Relaxed point defects in Bi2MgTe4 (R-3m)

Each is one defect in a periodic cell, named by the atoms that it adds and removes. Nearby atoms may have rearranged, and its site needn't be the most stable one. Unless it was free, the lattice is the bulk crystal's, which may come from another functional.

One Te vacancy (Bi14Mg7Te27, charge +2), loosely relaxed in r2SCAN+rVV10:
48
Lattice="-10.8668 3.7644 0 -2.1734 11.2931 0 0 -5.0192 -13.9379" pbc="T T T"
Te -4.358 0.044 -12.3
Te -8.682 0.055 -12.328
Te -2.18 3.766 -12.337
Te -4.372 7.563 -12.315
Te -10.823 3.635 -12.211
Te -6.457 3.907 -12.223
Te -8.831 7.622 -12.222
Bi -4.465 4.956 -10.314
Bi -10.753 8.758 -10.305
Bi -6.535 1.207 -10.193
Bi -2.216 1.347 -10.171
Bi -10.855 1.459 -10.212
Bi -6.443 8.83 -10.159
Bi -8.675 5.088 -10.071
Te -4.357 2.579 -8.468
Te -8.694 10.073 -8.471
Te -2.139 -1.15 -8.429
Te -8.67 2.58 -8.426
Te -6.455 6.343 -8.436
Te -10.876 6.394 -8.439
Te -4.394 -0.072 -5.505
Te -10.884 3.697 -5.475
Te -6.527 3.685 -5.45
Te -2.201 3.738 -5.477
Te -8.703 7.467 -5.489
Te -4.336 7.459 -5.477
Te -10.908 11.203 -5.503
Bi -6.541 1.209 -3.75
Bi -2.206 1.199 -3.794
Bi -8.711 5.008 -3.764
Bi -10.875 8.742 -3.753
Bi -6.507 8.742 -3.78
Bi -2.141 8.743 -3.751
Bi -4.355 4.982 -3.738
Te -8.675 2.539 -1.629
Te -4.389 2.466 -1.588
Te -10.92 6.198 -1.647
Te -2.132 6.201 -1.58
Te -6.518 6.298 -1.596
Te -4.305 9.977 -1.636
Te -8.698 10.006 -1.452
Mg -8.802 7.407 -0.142
Mg -4.316 7.489 -0.051
Mg -6.37 11.258 -0.125
Mg -10.908 11.399 -0.124
Mg -0.003 -0.002 -0.018
Mg -2.218 3.719 -0.028
Mg -6.521 3.827 -0.027

One Te vacancy (Bi14Mg7Te27), relaxed in r2SCAN+rVV10:
48
Lattice="-10.8668 3.7644 0 -2.1734 11.2931 0 0 -5.0192 -13.9379" pbc="T T T"
Mg -2.174 -1.203 -13.932
Mg -4.375 2.495 -13.924
Mg -8.698 2.554 -13.893
Mg -10.892 6.242 -13.931
Te -4.386 7.576 -12.353
Te -8.738 0.039 -12.342
Te -4.369 0.039 -12.315
Te -10.896 3.82 -12.304
Te -6.566 3.818 -12.323
Te -2.231 3.798 -12.329
Te -8.792 7.613 -12.25
Bi -10.784 8.794 -10.318
Bi -10.954 0.906 -10.152
Bi -2.153 1.293 -10.162
Bi -6.486 1.35 -10.175
Bi -8.676 4.948 -10.173
Bi -4.098 5.296 -10.152
Bi -6.51 8.826 -10.131
Te -2.114 -1.25 -8.476
Te -8.761 2.461 -8.499
Te -4.297 2.696 -8.49
Te -6.446 6.323 -8.482
Te -10.839 6.378 -8.487
Te -8.716 10.123 -8.482
Te -4.364 -0.055 -5.495
Te -10.886 3.712 -5.481
Te -6.55 3.702 -5.479
Te -2.211 3.738 -5.495
Te -4.338 7.45 -5.49
Te -8.712 7.456 -5.479
Te -10.911 11.217 -5.498
Bi -6.536 1.219 -3.755
Bi -2.172 1.237 -3.755
Bi -6.521 8.757 -3.774
Bi -2.163 8.752 -3.75
Bi -8.7 4.989 -3.732
Bi -4.376 4.992 -3.73
Bi -10.896 8.738 -3.749
Te -8.674 2.471 -1.609
Te -4.35 2.466 -1.577
Te -10.873 6.248 -1.611
Te -2.181 6.243 -1.632
Te -6.534 6.266 -1.612
Te -8.699 10.029 -1.612
Te -4.328 9.997 -1.626
Mg -6.481 11.215 -0.094
Mg -10.848 3.76 -0.017
Mg -6.513 3.795 -0.007

One Te vacancy (Bi14Mg7Te27, charge -2), relaxed in r2SCAN+rVV10:
48
Lattice="-10.8668 3.7644 0 -2.1734 11.2931 0 0 -5.0192 -13.9379" pbc="T T T"
Mg -6.488 -1.294 -13.902
Mg -2.167 -1.172 -13.904
Mg -4.361 2.526 -13.869
Mg -8.754 2.561 -13.899
Mg -10.864 6.286 -13.832
Te -4.436 7.566 -12.455
Te -6.62 3.744 -12.372
Te -8.639 7.534 -12.37
Te -8.769 -0.001 -12.346
Te -4.355 0.028 -12.337
Te -10.9 3.838 -12.346
Te -2.221 3.797 -12.345
Bi -8.716 5.022 -10.172
Bi -4.225 5.314 -10.225
Bi -2.112 1.244 -10.115
Bi -6.49 1.472 -10.135
Bi -6.481 8.87 -10.149
Bi -10.881 9.051 -10.077
Bi -10.78 0.174 -9.894
Te -2.052 -1.292 -8.499
Te -8.693 2.558 -8.487
Te -4.26 2.758 -8.498
Te -6.483 6.366 -8.482
Te -10.866 6.391 -8.44
Te -8.631 10.198 -8.434
Te -4.354 -0.051 -5.509
Te -10.871 3.722 -5.507
Te -6.55 3.718 -5.511
Te -2.214 3.755 -5.514
Te -8.716 7.467 -5.488
Te -4.325 7.481 -5.537
Te -10.914 11.22 -5.515
Bi -6.532 1.244 -3.777
Bi -2.174 1.241 -3.778
Bi -10.892 8.763 -3.752
Bi -6.527 8.757 -3.77
Bi -2.195 8.765 -3.761
Bi -8.694 4.986 -3.744
Bi -4.374 5.008 -3.742
Te -4.321 2.527 -1.686
Te -2.176 6.259 -1.671
Te -8.69 10.015 -1.694
Te -4.352 10.006 -1.659
Te -8.666 2.467 -1.633
Te -10.858 6.236 -1.629
Te -6.533 6.252 -1.594
Mg -6.58 11.298 -0.003
Mg -2.2 11.267 -0.001

One Te vacancy (Bi14Mg7Te27, charge -4), loosely relaxed in r2SCAN+rVV10:
48
Lattice="-10.8668 3.7644 0 -2.1734 11.2931 0 0 -5.0192 -13.9379" pbc="T T T"
Mg -10.858 -1.197 -13.851
Mg -6.571 -1.217 -13.888
Mg -2.17 -1.217 -13.908
Mg -8.73 2.556 -13.878
Mg -4.337 2.567 -13.918
Mg -10.849 6.292 -13.874
Mg -6.498 6.351 -13.907
Te -2.215 -3.704 -12.423
Te -8.659 0.05 -12.406
Te -4.338 0.062 -12.401
Te -6.573 3.778 -12.435
Te -2.192 3.84 -12.37
Te -10.897 3.858 -12.378
Te -8.651 7.561 -12.449
Bi -6.602 1.419 -10.192
Bi -8.716 5.016 -10.24
Bi -6.448 8.886 -10.202
Bi -2.178 1.24 -10.131
Bi -4.146 5.278 -10.067
Bi -11.041 9.018 -10.063
Te -2.151 -1.19 -8.517
Te -8.718 2.612 -8.547
Te -4.339 2.653 -8.487
Te -10.84 6.318 -8.505
Te -6.521 6.403 -8.511
Bi -2.133 6.866 -8.53
Te -8.684 10.17 -8.514
Te -6.553 3.726 -5.557
Te -2.167 3.758 -5.595
Te -4.351 7.486 -5.606
Te -10.91 11.213 -5.594
Te -4.375 -0.006 -5.509
Te -10.894 3.724 -5.53
Te -8.703 7.495 -5.518
Bi -6.548 1.239 -3.791
Bi -2.208 1.32 -3.789
Bi -8.69 4.989 -3.787
Bi -4.367 5.022 -3.82
Bi -10.866 8.781 -3.779
Bi -6.489 8.782 -3.788
Bi -2.188 8.764 -3.823
Te -8.732 2.498 -1.689
Te -4.319 2.554 -1.705
Te -10.835 6.282 -1.659
Te -6.471 6.262 -1.719
Te -2.171 6.274 -1.692
Te -4.324 10.024 -1.695
Te -8.681 10.051 -1.708

One Te vacancy (Bi14Mg7Te27, charge -3, atomic moments summing to 0.6 μB), relaxed in r2SCAN+rVV10:
48
Lattice="-10.8668 3.7644 0 -2.1734 11.2931 0 0 -5.0192 -13.9379" pbc="T T T"
Mg -10.857 -1.193 -13.865
Mg -6.566 -1.212 -13.885
Mg -2.153 -1.216 -13.892
Mg -8.726 2.55 -13.882
Mg -4.344 2.57 -13.925
Mg -10.861 6.309 -13.876
Mg -6.493 6.352 -13.898
Te -8.662 0.043 -12.385
Te -4.326 0.06 -12.399
Te -6.573 3.784 -12.423
Te -2.199 3.847 -12.373
Te -10.883 3.866 -12.393
Te -8.659 7.56 -12.449
Te -4.379 7.576 -12.411
Bi -2.161 1.224 -10.169
Bi -6.601 1.419 -10.186
Bi -8.729 5.024 -10.233
Bi -6.442 8.881 -10.208
Bi -4.221 5.236 -10.122
Bi -10.957 8.995 -10.137
Te -8.746 2.591 -8.555
Te -2.11 -1.218 -8.549
Te -4.31 2.664 -8.506
Te -10.865 6.365 -8.509
Te -6.527 6.397 -8.505
Bi -2.138 6.796 -8.492
Te -8.661 10.174 -8.51
Te -2.178 3.775 -5.564
Te -4.368 7.501 -5.568
Te -4.364 0.003 -5.53
Te -10.886 3.731 -5.542
Te -6.547 3.738 -5.548
Te -8.711 7.499 -5.531
Te -10.872 11.253 -5.529
Bi -6.505 1.27 -3.761
Bi -2.182 1.291 -3.805
Bi -8.692 5.002 -3.793
Bi -4.373 5.035 -3.798
Bi -10.864 8.79 -3.772
Bi -6.524 8.802 -3.793
Bi -2.186 8.778 -3.795
Te -8.725 2.498 -1.689
Te -4.339 2.562 -1.709
Te -10.843 6.279 -1.655
Te -6.489 6.284 -1.701
Te -2.173 6.278 -1.69
Te -8.649 10.044 -1.721
Te -4.329 10.05 -1.703

One Te vacancy (Bi14Mg7Te27, charge -1, atomic moments summing to 0.6 μB), relaxed in r2SCAN+rVV10:
48
Lattice="-10.8668 3.7644 0 -2.1734 11.2931 0 0 -5.0192 -13.9379" pbc="T T T"
Mg -6.496 -1.272 -13.914
Mg -2.165 -1.186 -13.932
Mg -8.7 2.545 -13.89
Mg -4.365 2.506 -13.906
Mg -10.861 6.257 -13.881
Te -8.703 0.009 -12.364
Te -4.347 7.588 -12.364
Te -4.348 0.028 -12.319
Te -10.888 3.821 -12.325
Te -6.56 3.774 -12.339
Te -2.211 3.794 -12.333
Te -8.646 7.528 -12.323
Bi -2.134 1.282 -10.154
Bi -6.5 1.383 -10.169
Bi -8.711 4.987 -10.205
Bi -4.174 5.303 -10.162
Bi -6.555 8.827 -10.159
Bi -10.96 0.739 -10.108
Bi -10.953 8.967 -10.133
Te -2.099 -1.278 -8.507
Te -8.772 2.466 -8.517
Te -4.285 2.708 -8.492
Te -6.49 6.324 -8.494
Te -10.842 6.39 -8.489
Te -8.694 10.147 -8.466
Te -4.356 -0.06 -5.497
Te -10.876 3.718 -5.485
Te -6.549 3.7 -5.491
Te -2.205 3.736 -5.51
Te -8.707 7.455 -5.477
Te -4.331 7.464 -5.503
Te -10.919 11.219 -5.491
Bi -6.533 1.222 -3.764
Bi -2.173 1.242 -3.761
Bi -6.519 8.75 -3.762
Bi -8.692 4.983 -3.733
Bi -4.36 4.991 -3.741
Bi -10.889 8.746 -3.748
Bi -2.183 8.77 -3.743
Te -8.704 10.003 -1.655
Te -8.663 2.46 -1.617
Te -4.322 2.496 -1.63
Te -10.86 6.237 -1.614
Te -6.517 6.25 -1.615
Te -2.174 6.253 -1.644
Te -4.352 10.018 -1.616
Mg -6.578 11.271 -0.02
Mg -13.02 15.038 -0.009

One Te vacancy (Bi14Mg7Te27, charge +1, atomic moments summing to 0.5 μB), relaxed in r2SCAN+rVV10:
48
Lattice="-10.8668 3.7644 0 -2.1734 11.2931 0 0 -5.0192 -13.9379" pbc="T T T"
Te -4.371 0.039 -12.311
Te -8.702 0.055 -12.344
Te -2.205 3.756 -12.35
Te -6.49 3.878 -12.256
Te -4.397 7.56 -12.346
Te -10.87 3.674 -12.237
Te -8.854 7.626 -12.219
Bi -10.826 8.8 -10.272
Bi -10.873 1.308 -10.225
Bi -6.522 1.268 -10.191
Bi -2.198 1.324 -10.163
Bi -4.279 5.086 -10.231
Bi -6.482 8.821 -10.163
Bi -8.667 5.05 -10.129
Te -2.136 -1.195 -8.459
Te -8.715 2.547 -8.458
Te -4.343 2.618 -8.475
Te -6.446 6.329 -8.463
Te -10.868 6.385 -8.458
Te -8.71 10.094 -8.479
Te -4.373 -0.065 -5.493
Te -10.879 3.702 -5.47
Te -6.535 3.689 -5.463
Te -2.196 3.736 -5.485
Te -8.703 7.457 -5.478
Te -4.332 7.455 -5.482
Te -10.905 11.21 -5.499
Bi -6.537 1.211 -3.755
Bi -2.183 1.218 -3.771
Bi -6.506 8.742 -3.778
Bi -8.703 4.998 -3.742
Bi -4.357 4.979 -3.738
Bi -10.877 8.741 -3.746
Bi -2.147 8.743 -3.749
Te -8.675 2.503 -1.617
Te -4.379 2.466 -1.592
Te -10.878 6.223 -1.625
Te -2.148 6.208 -1.599
Te -6.52 6.284 -1.613
Te -4.309 9.984 -1.64
Te -8.696 10.02 -1.523
Mg -6.414 11.236 -0.114
Mg -10.902 11.326 -0.058
Mg -2.208 3.743 -0.02
Mg -10.863 3.761 -0.015
Mg -6.522 3.81 -0.022
Mg -8.719 7.501 -0.04
Mg -4.347 7.5 -0.026
